Relaxed structures from a DFT study of W at the coincidence interface of Mo(110) with N-terminated TiN(111)

They can include metastable forms and reference structures, such as a clean host or a free molecule. Learned potentials proposed many of the starting structures, and made any amorphous part.

A periodic cell (Mo82N52Ti39W), relaxed in r2SCAN with the first 40 atoms held:
174
Lattice="7.2762 2.5725 0 -1.819 12.8626 0 -0.2757 -3.5504 21.373" pbc="T T T"
Ti 0.015 -1.74 17.378
Ti 2.944 -1.738 17.407
Ti 1.447 0.794 17.412
Ti 4.363 0.821 17.388
Ti 2.827 3.326 17.446
Ti 5.783 3.336 17.439
Ti 4.052 11.103 17.44
Ti -0.108 3.313 17.484
Ti 4.223 5.902 17.507
Ti -0.28 8.522 17.497
Ti 1.272 5.947 17.57
Ti 2.655 8.497 17.606
Ti 5.615 8.504 17.551
N -0.018 -0.075 18.58
N 2.939 -0.001 18.638
N 1.364 2.379 18.619
N 4.292 2.438 18.578
N 1.493 -2.5 18.743
N 5.896 0.07 18.739
N 2.763 4.922 18.721
N 5.657 4.893 18.734
N -0.099 4.889 18.769
N 4.308 7.502 18.804
N 2.532 10.395 18.79
N 5.403 10.395 18.83
N 1.118 7.726 18.938
Mo 1.327 3.854 20.045
Mo 0.167 -1.526 20.117
Mo 2.932 -1.48 20.129
Mo 4.039 3.883 20.07
Mo 5.771 6.43 20.092
Mo 2.882 6.502 20.074
Mo -0.609 1.146 20.228
Mo 2.06 1.147 20.243
Mo 4.737 1.131 20.185
Mo -0.511 8.806 20.2
Mo 3.935 11.397 20.162
Mo 0.17 6.25 20.304
Mo 4.79 8.903 20.287
Mo 2.164 9.014 20.381
Mo 1.469 3.444 1.006
Mo 4.182 3.448 1.034
Mo 6.906 3.445 1.046
Mo 6 6.039 0.967
Mo 0.533 6.061 1.004
Mo 3.254 6.059 0.968
Mo 2.372 8.623 1.019
Mo 5.081 8.642 1.014
Mo 2.343 0.891 1.078
Mo -0.377 8.596 1.101
Mo -1.286 11.188 1.118
Mo 1.448 11.168 1.127
Mo 4.179 11.163 1.109
Mo 3.269 13.775 1.146
Mo 0.511 2.188 3.274
Mo 3.235 2.186 3.29
Mo 5.973 2.186 3.299
Mo -0.359 4.755 3.251
Mo 2.356 4.759 3.251
Mo 5.068 4.757 3.264
Mo 1.473 7.32 3.28
Mo 4.197 7.325 3.257
Mo 0.542 9.883 3.321
Mo 3.278 9.886 3.307
Mo 6.013 9.886 3.294
Mo -0.393 12.466 3.307
Mo 2.341 12.465 3.323
Mo 5.08 12.46 3.333
Mo 2.341 0.888 5.506
Mo 1.447 3.477 5.485
Mo 4.172 3.476 5.479
Mo 6.897 3.468 5.495
Mo 0.547 6.038 5.496
Mo 3.277 6.042 5.501
Mo 6.001 6.044 5.498
Mo -0.375 8.6 5.523
Mo 2.361 8.601 5.511
Mo 5.094 8.608 5.499
Mo -1.302 11.165 5.511
Mo 1.427 11.166 5.519
Mo 4.164 11.169 5.522
Mo 3.247 13.74 5.509
Mo 1.367 -0.438 7.726
Mo 5.935 2.147 7.701
Mo 0.563 2.201 7.731
Mo 3.242 2.167 7.7
Mo -0.299 4.796 7.713
Mo 2.432 4.801 7.718
Mo 5.143 4.788 7.733
Mo 1.5 7.336 7.745
W 4.245 7.352 7.731
Mo 2.275 12.424 7.75
Mo -1.249 7.315 7.76
Mo 0.503 9.859 7.771
Mo 3.269 9.873 7.768
Mo 5.02 12.426 7.765
Mo 4.569 0.784 10.041
Mo 2.677 8.439 10.043
Mo 5.567 8.435 10.044
Mo -0.213 8.452 10.042
Mo 4.18 11.035 10.036
Mo -1.598 11.066 10.021
Mo 1.297 11.051 10.024
Mo 1.59 0.756 10.064
Mo -0.155 3.313 10.063
Mo 2.828 3.303 10.058
Mo 5.847 3.302 10.069
Mo 1.219 5.868 10.059
Mo 4.165 5.881 10.068
N 3.047 -0.062 11.287
N 0.07 -0.043 11.287
N 1.359 2.538 11.314
N 4.346 2.543 11.297
N -0.22 5.06 11.35
N 2.722 5.074 11.344
N 5.675 5.092 11.332
N 1.23 7.601 11.348
N -0.198 10.194 11.314
N 2.703 10.175 11.326
N 5.603 10.169 11.338
N 4.166 12.782 11.295
N 4.139 7.615 11.355
Ti 1.521 -0.924 12.518
Ti 2.893 1.674 12.528
Ti 5.849 1.656 12.514
Ti 2.642 11.922 12.532
Ti -0.064 1.676 12.555
Ti 1.313 4.231 12.589
Ti 4.26 4.241 12.576
Ti -0.203 6.77 12.614
Ti 2.721 6.779 12.615
Ti 5.651 6.786 12.608
Ti -1.704 9.339 12.562
Ti 1.227 9.338 12.591
Ti 4.149 9.34 12.607
N 0.065 -1.795 13.73
N 1.455 0.783 13.718
N 4.399 0.783 13.717
N 5.777 3.356 13.733
N -0.122 3.362 13.785
N 2.824 3.359 13.758
N 1.271 5.929 13.814
N 4.208 5.932 13.805
N -0.235 8.483 13.796
N 2.688 8.485 13.814
N 5.615 8.494 13.818
N 1.18 11.061 13.751
N 4.11 11.056 13.774
Ti 0.006 -0.078 14.975
Ti 2.949 -0.087 14.981
Ti 5.878 -0.092 14.998
Ti 1.379 2.478 14.983
Ti 4.336 2.493 14.981
Ti 2.763 5.05 15.033
Ti 5.71 5.051 15.005
Ti -0.284 10.198 15.022
Ti 2.653 10.195 15.05
Ti -0.173 5.05 15.068
Ti 1.237 7.627 15.098
Ti 4.164 7.63 15.091
Ti 5.588 10.202 15.071
N 1.484 -0.925 16.183
N 4.419 -0.925 16.214
N -0.066 1.631 16.209
N 2.88 1.639 16.181
N 5.822 1.645 16.174
N 4.268 4.202 16.238
N -1.74 9.357 16.248
N 1.318 4.204 16.283
N -0.21 6.77 16.339
N 2.721 6.771 16.342
N 5.66 6.769 16.307
N 1.203 9.348 16.3
N 4.124 9.342 16.336

A periodic cell (Mo82N52Ti39W), relaxed in r2SCAN with the first 40 atoms held:
174
Lattice="7.2762 2.5725 0 -1.819 12.8626 0 -0.2757 -3.5504 21.373" pbc="T T T"
Ti 0.015 -1.74 17.378
Ti 2.944 -1.738 17.407
Ti 1.447 0.794 17.412
Ti 4.363 0.821 17.388
Ti 2.827 3.326 17.446
Ti 5.783 3.336 17.439
Ti 4.052 11.103 17.44
Ti -0.108 3.313 17.484
Ti 4.223 5.902 17.507
Ti -0.28 8.522 17.497
Ti 1.272 5.947 17.57
Ti 2.655 8.497 17.606
Ti 5.615 8.504 17.551
N -0.018 -0.075 18.58
N 2.939 -0.001 18.638
N 1.364 2.379 18.619
N 4.292 2.438 18.578
N 1.493 -2.5 18.743
N 5.896 0.07 18.739
N 2.763 4.922 18.721
N 5.657 4.893 18.734
N -0.099 4.889 18.769
N 4.308 7.502 18.804
N 2.532 10.395 18.79
N 5.403 10.395 18.83
N 1.118 7.726 18.938
Mo 1.327 3.854 20.045
Mo 0.167 -1.526 20.117
Mo 2.932 -1.48 20.129
Mo 4.039 3.883 20.07
Mo 5.771 6.43 20.092
Mo 2.882 6.502 20.074
Mo -0.609 1.146 20.228
Mo 2.06 1.147 20.243
Mo 4.737 1.131 20.185
Mo -0.511 8.806 20.2
Mo 3.935 11.397 20.162
Mo 0.17 6.25 20.304
Mo 4.79 8.903 20.287
Mo 2.164 9.014 20.381
Mo 1.468 3.444 1.006
Mo 4.182 3.448 1.033
Mo 6.906 3.445 1.046
Mo 6 6.039 0.967
Mo 0.532 6.061 1.004
Mo 3.253 6.059 0.968
Mo 2.371 8.623 1.018
Mo 5.081 8.642 1.014
Mo 2.342 0.89 1.077
Mo -0.378 8.596 1.102
Mo -1.287 11.188 1.118
Mo 1.448 11.168 1.127
Mo 4.179 11.163 1.109
Mo 3.269 13.775 1.146
Mo 0.51 2.188 3.274
Mo 3.233 2.187 3.291
Mo 5.971 2.186 3.299
Mo -0.36 4.755 3.25
Mo 2.356 4.759 3.251
Mo 5.067 4.757 3.264
Mo 1.473 7.321 3.279
Mo 4.196 7.325 3.258
Mo 0.54 9.883 3.32
Mo 3.278 9.886 3.308
Mo 6.011 9.885 3.294
Mo -0.393 12.467 3.307
Mo 2.34 12.465 3.323
Mo 5.079 12.46 3.334
Mo 2.341 0.888 5.507
Mo 1.444 3.477 5.487
Mo 4.171 3.477 5.48
Mo 6.894 3.468 5.494
Mo 0.547 6.04 5.495
Mo 3.275 6.042 5.5
Mo 6.001 6.044 5.495
Mo -0.376 8.601 5.522
Mo 2.359 8.602 5.51
Mo 5.093 8.607 5.502
Mo -1.303 11.165 5.51
Mo 1.427 11.166 5.518
Mo 4.162 11.168 5.522
Mo 3.246 13.74 5.509
Mo 1.366 -0.439 7.726
Mo 5.934 2.148 7.701
Mo 0.558 2.199 7.729
Mo 3.242 2.167 7.701
W -0.3 4.795 7.718
Mo 2.428 4.796 7.717
Mo 5.144 4.794 7.734
Mo 1.498 7.336 7.743
Mo 4.238 7.354 7.727
Mo -1.25 7.319 7.76
Mo 0.503 9.86 7.769
Mo 3.267 9.871 7.767
Mo 2.274 12.422 7.75
Mo 5.017 12.427 7.764
Mo 4.571 0.782 10.041
Mo 2.675 8.441 10.044
Mo 5.579 8.432 10.048
Mo -0.213 8.453 10.044
Mo 1.297 11.05 10.023
Mo 4.182 11.034 10.033
Mo -1.597 11.067 10.021
Mo 1.593 0.757 10.065
Mo -0.153 3.315 10.065
Mo 2.833 3.301 10.062
Mo 5.851 3.301 10.066
Mo 1.22 5.868 10.055
Mo 4.169 5.877 10.066
N 3.05 -0.064 11.288
N 0.073 -0.043 11.288
N 1.363 2.538 11.315
N 4.351 2.543 11.297
N 2.725 5.074 11.341
N 5.677 5.092 11.332
N 1.23 7.6 11.348
N -0.197 10.194 11.314
N 2.704 10.177 11.326
N 5.605 10.168 11.338
N 4.168 12.78 11.295
N -0.215 5.059 11.353
N 4.141 7.615 11.351
Ti 1.524 -0.924 12.519
Ti 2.896 1.674 12.528
Ti 5.852 1.657 12.514
Ti 2.644 11.922 12.533
Ti -0.06 1.675 12.555
Ti 1.316 4.231 12.591
Ti 4.261 4.242 12.576
Ti -0.201 6.77 12.617
Ti 2.723 6.779 12.612
Ti 5.652 6.785 12.608
Ti -1.702 9.337 12.562
Ti 1.228 9.338 12.591
Ti 4.151 9.338 12.604
N 0.066 -1.795 13.73
N 1.456 0.782 13.719
N 4.401 0.783 13.717
N 5.779 3.356 13.733
N -0.121 3.362 13.785
N 2.826 3.358 13.758
N 1.273 5.929 13.814
N 4.209 5.932 13.804
N -0.234 8.483 13.796
N 2.69 8.485 13.813
N 5.616 8.494 13.818
N 1.181 11.061 13.752
N 4.112 11.055 13.774
Ti 0.006 -0.079 14.975
Ti 2.95 -0.087 14.981
Ti 5.879 -0.092 14.998
Ti 1.381 2.478 14.983
Ti 4.336 2.493 14.98
Ti 2.764 5.051 15.032
Ti 5.711 5.051 15.005
Ti -0.283 10.198 15.021
Ti 2.654 10.196 15.05
Ti -0.173 5.05 15.069
Ti 1.238 7.627 15.098
Ti 4.166 7.63 15.091
Ti 5.589 10.202 15.072
N 1.484 -0.925 16.183
N 4.42 -0.925 16.214
N -0.066 1.631 16.209
N 2.881 1.639 16.181
N 5.822 1.645 16.174
N 4.268 4.202 16.238
N -1.74 9.357 16.248
N 1.318 4.204 16.283
N -0.21 6.77 16.339
N 2.722 6.771 16.342
N 5.66 6.769 16.307
N 1.204 9.348 16.3
N 4.124 9.341 16.336

A periodic cell (Mo82N52Ti39W), relaxed in r2SCAN with the first 40 atoms held:
174
Lattice="7.2762 2.5725 0 -1.819 12.8626 0 -0.2757 -3.5504 21.373" pbc="T T T"
Ti 0.015 -1.74 17.378
Ti 2.944 -1.738 17.407
Ti 1.447 0.794 17.412
Ti 4.363 0.821 17.388
Ti 2.827 3.326 17.446
Ti 5.783 3.336 17.439
Ti 4.052 11.103 17.44
Ti -0.108 3.313 17.484
Ti 4.223 5.902 17.507
Ti -0.28 8.522 17.497
Ti 1.272 5.947 17.57
Ti 2.655 8.497 17.606
Ti 5.615 8.504 17.551
N -0.018 -0.075 18.58
N 2.939 -0.001 18.638
N 1.364 2.379 18.619
N 4.292 2.438 18.578
N 1.493 -2.5 18.743
N 5.896 0.07 18.739
N 2.763 4.922 18.721
N 5.657 4.893 18.734
N -0.099 4.889 18.769
N 4.308 7.502 18.804
N 2.532 10.395 18.79
N 5.403 10.395 18.83
N 1.118 7.726 18.938
Mo 1.327 3.854 20.045
Mo 0.167 -1.526 20.117
Mo 2.932 -1.48 20.129
Mo 4.039 3.883 20.07
Mo 5.771 6.43 20.092
Mo 2.882 6.502 20.074
Mo -0.609 1.146 20.228
Mo 2.06 1.147 20.243
Mo 4.737 1.131 20.185
Mo -0.511 8.806 20.2
Mo 3.935 11.397 20.162
Mo 0.17 6.25 20.304
Mo 4.79 8.903 20.287
Mo 2.164 9.014 20.381
Mo 1.467 3.444 1.006
Mo 4.181 3.448 1.034
Mo 6.905 3.445 1.045
Mo 5.999 6.039 0.967
Mo 0.531 6.061 1.004
Mo 3.253 6.059 0.968
Mo 2.37 8.623 1.019
Mo 5.08 8.642 1.014
Mo 2.341 0.891 1.077
Mo -0.378 8.596 1.101
Mo -1.287 11.188 1.118
Mo 1.447 11.168 1.126
Mo 4.178 11.163 1.109
Mo 3.268 13.774 1.146
Mo 2.355 4.759 3.25
Mo 0.509 2.187 3.274
Mo 3.233 2.186 3.29
Mo 5.97 2.187 3.3
Mo -0.362 4.755 3.251
Mo 5.067 4.757 3.264
Mo 1.471 7.32 3.279
Mo 4.196 7.325 3.258
Mo 0.539 9.883 3.32
Mo 3.276 9.886 3.306
Mo 6.011 9.884 3.296
Mo -0.395 12.466 3.306
Mo 2.339 12.465 3.323
Mo 5.078 12.46 3.333
Mo 2.338 0.887 5.505
Mo 1.444 3.476 5.483
Mo 4.168 3.478 5.482
Mo 6.893 3.469 5.495
Mo 0.546 6.037 5.5
Mo 3.275 6.043 5.499
Mo 5.999 6.043 5.495
Mo -0.378 8.6 5.522
Mo 2.358 8.603 5.508
Mo 5.09 8.607 5.5
Mo -1.304 11.165 5.51
Mo 1.425 11.166 5.518
Mo 4.161 11.167 5.522
Mo 3.245 13.74 5.51
Mo 1.365 -0.438 7.726
Mo 5.934 2.148 7.701
Mo 0.562 2.203 7.731
Mo 3.239 2.166 7.699
Mo -0.307 4.797 7.713
W 2.424 4.796 7.722
Mo 5.139 4.787 7.735
Mo 1.497 7.34 7.742
Mo 4.235 7.353 7.727
Mo -1.253 7.316 7.76
Mo 0.501 9.861 7.769
Mo 3.266 9.871 7.766
Mo 2.273 12.421 7.75
Mo 5.017 12.426 7.765
Mo 4.573 0.783 10.041
Mo 2.675 8.442 10.045
Mo 5.576 8.434 10.048
Mo -0.211 8.451 10.041
Mo 4.182 11.033 10.032
Mo -1.596 11.066 10.02
Mo 1.298 11.05 10.023
Mo 1.594 0.754 10.063
Mo -0.15 3.312 10.063
Mo 2.831 3.305 10.059
Mo 5.854 3.301 10.068
Mo 1.232 5.863 10.059
Mo 4.169 5.877 10.063
N 3.051 -0.064 11.287
N 0.075 -0.043 11.287
N 1.366 2.538 11.316
N 4.352 2.543 11.297
N 2.729 5.073 11.347
N 5.679 5.092 11.329
N 1.232 7.6 11.347
N -0.196 10.193 11.313
N 2.705 10.177 11.326
N 5.606 10.169 11.338
N 4.169 12.779 11.295
N -0.213 5.06 11.351
N 4.141 7.614 11.352
Ti 1.525 -0.924 12.517
Ti 2.899 1.672 12.528
Ti 5.855 1.656 12.514
Ti 2.645 11.921 12.533
Ti -0.06 1.676 12.554
Ti 1.317 4.23 12.591
Ti 4.265 4.242 12.577
Ti -0.2 6.768 12.614
Ti 2.725 6.78 12.615
Ti 5.653 6.785 12.605
Ti -1.701 9.337 12.562
Ti 1.229 9.337 12.59
Ti 4.152 9.338 12.604
N 0.068 -1.796 13.73
N 1.458 0.782 13.718
N 4.402 0.783 13.717
N 5.781 3.355 13.732
N -0.12 3.362 13.784
N 2.828 3.358 13.758
N 1.273 5.929 13.814
N 4.211 5.932 13.805
N -0.233 8.482 13.796
N 2.691 8.485 13.813
N 5.618 8.494 13.817
N 1.182 11.061 13.751
N 4.113 11.055 13.774
Ti 0.007 -0.078 14.975
Ti 2.951 -0.087 14.981
Ti 5.879 -0.092 14.998
Ti 1.382 2.478 14.983
Ti 4.337 2.493 14.98
Ti 2.765 5.05 15.033
Ti 5.712 5.051 15.004
Ti -0.283 10.198 15.022
Ti 2.655 10.195 15.049
Ti -0.172 5.049 15.068
Ti 1.239 7.627 15.098
Ti 4.166 7.63 15.091
Ti 5.59 10.202 15.071
N 1.484 -0.925 16.183
N 4.42 -0.925 16.213
N -0.065 1.631 16.209
N 2.882 1.639 16.181
N 5.823 1.645 16.174
N 4.269 4.202 16.238
N -1.739 9.357 16.248
N 1.319 4.204 16.282
N -0.209 6.77 16.339
N 2.722 6.771 16.342
N 5.66 6.769 16.307
N 1.204 9.348 16.301
N 4.125 9.341 16.336

A periodic cell (Mo82N52Ti39W), relaxed in r2SCAN with the first 40 atoms held:
174
Lattice="7.2762 2.5725 0 -1.819 12.8626 0 -0.2757 -3.5504 21.373" pbc="T T T"
Ti 0.015 -1.74 17.378
Ti 2.944 -1.738 17.407
Ti 1.447 0.794 17.412
Ti 4.363 0.821 17.388
Ti 2.827 3.326 17.446
Ti 5.783 3.336 17.439
Ti 4.052 11.103 17.44
Ti -0.108 3.313 17.484
Ti 4.223 5.902 17.507
Ti -0.28 8.522 17.497
Ti 1.272 5.947 17.57
Ti 2.655 8.497 17.606
Ti 5.615 8.504 17.551
N -0.018 -0.075 18.58
N 2.939 -0.001 18.638
N 1.364 2.379 18.619
N 4.292 2.438 18.578
N 1.493 -2.5 18.743
N 5.896 0.07 18.739
N 2.763 4.922 18.721
N 5.657 4.893 18.734
N -0.099 4.889 18.769
N 4.308 7.502 18.804
N 2.532 10.395 18.79
N 5.403 10.395 18.83
N 1.118 7.726 18.938
Mo 1.327 3.854 20.045
Mo 0.167 -1.526 20.117
Mo 2.932 -1.48 20.129
Mo 4.039 3.883 20.07
Mo 5.771 6.43 20.092
Mo 2.882 6.502 20.074
Mo -0.609 1.146 20.228
Mo 2.06 1.147 20.243
Mo 4.737 1.131 20.185
Mo -0.511 8.806 20.2
Mo 3.935 11.397 20.162
Mo 0.17 6.25 20.304
Mo 4.79 8.903 20.287
Mo 2.164 9.014 20.381
Mo 1.469 3.444 1.006
Mo 4.182 3.447 1.034
Mo 6.906 3.445 1.046
Mo 6.001 6.039 0.967
Mo 0.533 6.061 1.004
Mo 3.254 6.059 0.968
Mo 2.372 8.623 1.018
Mo 5.082 8.641 1.015
Mo 2.343 0.89 1.077
Mo -0.377 8.596 1.102
Mo -1.286 11.188 1.118
Mo 1.448 11.168 1.127
Mo 4.18 11.163 1.109
Mo 3.269 13.774 1.146
Mo 0.511 2.187 3.273
Mo 3.235 2.186 3.291
Mo 5.974 2.185 3.299
Mo -0.359 4.755 3.251
Mo 2.357 4.759 3.251
Mo 5.068 4.758 3.265
Mo 1.474 7.319 3.279
Mo 4.198 7.325 3.258
Mo 0.541 9.883 3.32
Mo 3.279 9.886 3.306
Mo 6.013 9.885 3.294
Mo -0.392 12.466 3.307
Mo 2.342 12.464 3.323
Mo 5.08 12.459 3.334
Mo 2.342 0.888 5.506
Mo 1.447 3.475 5.484
Mo 4.174 3.476 5.479
Mo 6.896 3.468 5.495
Mo 0.549 6.039 5.497
Mo 3.277 6.041 5.503
Mo 6.003 6.043 5.496
Mo -0.374 8.599 5.524
Mo 2.362 8.602 5.508
Mo 5.094 8.607 5.5
Mo -1.302 11.165 5.511
Mo 1.428 11.166 5.518
Mo 4.164 11.167 5.523
Mo 3.248 13.739 5.509
Mo 1.367 -0.436 7.726
Mo 5.936 2.147 7.701
Mo 0.562 2.2 7.731
Mo 3.243 2.166 7.7
Mo -0.296 4.799 7.714
Mo 2.433 4.794 7.716
Mo 5.147 4.791 7.733
W 1.506 7.335 7.747
Mo 4.245 7.353 7.727
Mo 2.276 12.422 7.75
Mo -1.247 7.314 7.762
Mo 0.505 9.861 7.771
Mo 3.268 9.87 7.766
Mo 5.019 12.425 7.766
Mo 4.57 0.782 10.041
Mo 2.67 8.44 10.042
Mo 5.569 8.436 10.049
Mo -0.21 8.45 10.041
Mo 4.181 11.033 10.034
Mo -1.597 11.066 10.021
Mo 1.296 11.052 10.026
Mo 1.591 0.757 10.065
Mo -0.155 3.314 10.062
Mo 2.828 3.302 10.059
Mo 5.848 3.301 10.067
Mo 1.22 5.873 10.059
Mo 4.167 5.877 10.065
N 3.048 -0.062 11.288
N 0.071 -0.042 11.287
N 1.36 2.538 11.315
N 4.347 2.543 11.297
N 2.724 5.075 11.344
N 5.674 5.092 11.329
N -0.198 10.192 11.314
N 2.702 10.176 11.327
N 5.605 10.169 11.338
N 4.167 12.78 11.295
N -0.218 5.061 11.351
N 1.23 7.602 11.352
N 4.137 7.614 11.352
Ti 1.522 -0.924 12.517
Ti 2.893 1.674 12.528
Ti 5.85 1.656 12.513
Ti 2.643 11.923 12.533
Ti -0.064 1.677 12.554
Ti 1.314 4.23 12.59
Ti 4.26 4.242 12.576
Ti -0.204 6.769 12.617
Ti 2.722 6.779 12.615
Ti 5.651 6.785 12.607
Ti -1.703 9.338 12.562
Ti 1.226 9.339 12.594
Ti 4.149 9.339 12.603
N 0.065 -1.795 13.73
N 1.455 0.783 13.718
N 4.399 0.784 13.717
N 5.778 3.356 13.732
N -0.122 3.362 13.785
N 2.824 3.359 13.758
N 1.271 5.929 13.814
N 4.208 5.932 13.805
N -0.235 8.483 13.797
N 2.689 8.485 13.814
N 5.615 8.494 13.817
N 1.18 11.062 13.752
N 4.111 11.055 13.774
Ti 0.006 -0.078 14.975
Ti 2.949 -0.088 14.98
Ti 5.878 -0.092 14.999
Ti 1.38 2.479 14.983
Ti 4.336 2.493 14.98
Ti 2.763 5.05 15.033
Ti 5.71 5.051 15.005
Ti -0.284 10.198 15.022
Ti -0.173 5.049 15.069
Ti 1.237 7.627 15.098
Ti 4.165 7.63 15.091
Ti 2.653 10.195 15.05
Ti 5.589 10.203 15.071
N 1.484 -0.925 16.183
N 4.419 -0.925 16.213
N -0.066 1.631 16.208
N 2.881 1.639 16.181
N 5.822 1.645 16.174
N 4.268 4.202 16.238
N -1.74 9.357 16.248
N 1.318 4.204 16.283
N -0.21 6.77 16.339
N 2.721 6.771 16.342
N 5.66 6.769 16.307
N 1.203 9.348 16.301
N 4.124 9.342 16.336

A periodic cell (Mo82N52Ti39W), relaxed in r2SCAN with the first 40 atoms held:
174
Lattice="7.2762 2.5725 0 -1.819 12.8626 0 -0.2757 -3.5504 21.373" pbc="T T T"
Ti 0.015 -1.74 17.378
Ti 2.944 -1.738 17.407
Ti 1.447 0.794 17.412
Ti 4.363 0.821 17.388
Ti 2.827 3.326 17.446
Ti 5.783 3.336 17.439
Ti 4.052 11.103 17.44
Ti -0.108 3.313 17.484
Ti 4.223 5.902 17.507
Ti -0.28 8.522 17.497
Ti 1.272 5.947 17.57
Ti 2.655 8.497 17.606
Ti 5.615 8.504 17.551
N -0.018 -0.075 18.58
N 2.939 -0.001 18.638
N 1.364 2.379 18.619
N 4.292 2.438 18.578
N 1.493 -2.5 18.743
N 5.896 0.07 18.739
N 2.763 4.922 18.721
N 5.657 4.893 18.734
N -0.099 4.889 18.769
N 4.308 7.502 18.804
N 2.532 10.395 18.79
N 5.403 10.395 18.83
N 1.118 7.726 18.938
Mo 1.327 3.854 20.045
Mo 0.167 -1.526 20.117
Mo 2.932 -1.48 20.129
Mo 4.039 3.883 20.07
Mo 5.771 6.43 20.092
Mo 2.882 6.502 20.074
Mo -0.609 1.146 20.228
Mo 2.06 1.147 20.243
Mo 4.737 1.131 20.185
Mo -0.511 8.806 20.2
Mo 3.935 11.397 20.162
Mo 0.17 6.25 20.304
Mo 4.79 8.903 20.287
Mo 2.164 9.014 20.381
Mo 1.468 3.444 1.006
Mo 4.182 3.447 1.034
Mo 6.906 3.445 1.046
Mo 6 6.039 0.967
Mo 0.532 6.061 1.004
Mo 3.253 6.059 0.968
Mo 2.371 8.623 1.018
Mo 5.081 8.641 1.015
Mo 2.342 0.89 1.077
Mo -0.377 8.596 1.102
Mo -1.286 11.188 1.118
Mo 1.448 11.168 1.127
Mo 4.179 11.163 1.109
Mo 3.269 13.775 1.146
Mo 0.511 2.187 3.273
Mo 3.234 2.185 3.291
Mo 5.973 2.185 3.299
Mo -0.36 4.755 3.251
Mo 2.355 4.759 3.251
Mo 5.068 4.757 3.263
Mo 1.473 7.319 3.281
Mo 4.196 7.325 3.258
Mo 0.54 9.883 3.32
Mo 3.277 9.886 3.307
Mo 6.012 9.884 3.294
Mo -0.394 12.467 3.308
Mo 2.34 12.465 3.323
Mo 5.079 12.459 3.333
Mo 2.341 0.888 5.507
Mo 1.446 3.476 5.484
Mo 4.171 3.476 5.479
Mo 6.894 3.469 5.497
Mo 0.546 6.038 5.498
Mo 3.277 6.04 5.504
Mo 6.002 6.045 5.494
Mo -0.375 8.599 5.522
Mo 2.359 8.601 5.509
Mo 5.091 8.608 5.5
Mo -1.302 11.165 5.511
Mo 1.428 11.165 5.518
Mo 4.163 11.167 5.522
Mo 3.247 13.738 5.509
Mo 1.369 -0.438 7.726
Mo 5.937 2.147 7.7
Mo 0.563 2.198 7.731
Mo 3.247 2.17 7.7
Mo -0.306 4.796 7.713
Mo 2.422 4.798 7.718
W 5.138 4.787 7.736
Mo 1.498 7.338 7.744
Mo 4.239 7.357 7.726
Mo -1.249 7.316 7.76
Mo 0.504 9.859 7.77
Mo 3.268 9.872 7.766
Mo 2.276 12.422 7.75
Mo 5.021 12.424 7.765
Mo 4.57 0.781 10.043
Mo 2.675 8.441 10.043
Mo 5.573 8.437 10.049
Mo -0.212 8.452 10.042
Mo 4.181 11.033 10.033
Mo -1.597 11.068 10.021
Mo 1.297 11.051 10.024
Mo 1.591 0.757 10.065
Mo -0.155 3.313 10.06
Mo 2.831 3.302 10.059
Mo 5.847 3.305 10.065
Mo 1.225 5.867 10.058
Mo 4.175 5.874 10.069
N 3.048 -0.063 11.287
N 0.071 -0.042 11.287
N 1.362 2.539 11.312
N 4.35 2.543 11.298
N 2.726 5.074 11.344
N 5.679 5.09 11.336
N 1.231 7.601 11.348
N -0.197 10.194 11.313
N 2.704 10.177 11.326
N 5.605 10.169 11.338
N 4.168 12.78 11.295
N -0.216 5.06 11.35
N 4.14 7.615 11.352
Ti 1.524 -0.924 12.518
Ti 2.895 1.674 12.527
Ti 5.852 1.657 12.513
Ti 2.644 11.923 12.532
Ti -0.06 1.676 12.557
Ti 1.314 4.231 12.589
Ti 4.26 4.242 12.577
Ti -0.201 6.769 12.615
Ti 2.723 6.779 12.613
Ti 5.653 6.786 12.608
Ti -1.703 9.338 12.563
Ti 1.227 9.338 12.591
Ti 4.15 9.339 12.604
N 0.066 -1.795 13.73
N 1.456 0.782 13.719
N 4.4 0.784 13.717
N 5.779 3.356 13.733
N -0.121 3.362 13.785
N 2.825 3.359 13.758
N 1.272 5.929 13.814
N 4.209 5.932 13.805
N -0.234 8.483 13.796
N 2.69 8.485 13.813
N 5.616 8.494 13.817
N 1.181 11.061 13.752
N 4.111 11.055 13.774
Ti 0.006 -0.079 14.975
Ti 2.95 -0.087 14.98
Ti 5.879 -0.092 14.998
Ti 1.381 2.479 14.983
Ti 4.337 2.493 14.981
Ti 2.764 5.051 15.033
Ti 5.711 5.051 15.005
Ti -0.284 10.198 15.022
Ti 2.654 10.195 15.05
Ti -0.172 5.049 15.069
Ti 1.238 7.627 15.098
Ti 4.165 7.63 15.091
Ti 5.59 10.202 15.072
N 1.484 -0.925 16.183
N 4.419 -0.925 16.213
N -0.066 1.631 16.209
N 2.881 1.639 16.181
N 5.822 1.645 16.174
N 4.268 4.202 16.238
N -1.74 9.357 16.248
N 1.318 4.205 16.283
N -0.21 6.77 16.339
N 2.721 6.771 16.342
N 5.66 6.769 16.307
N 1.204 9.348 16.3
N 4.124 9.342 16.336
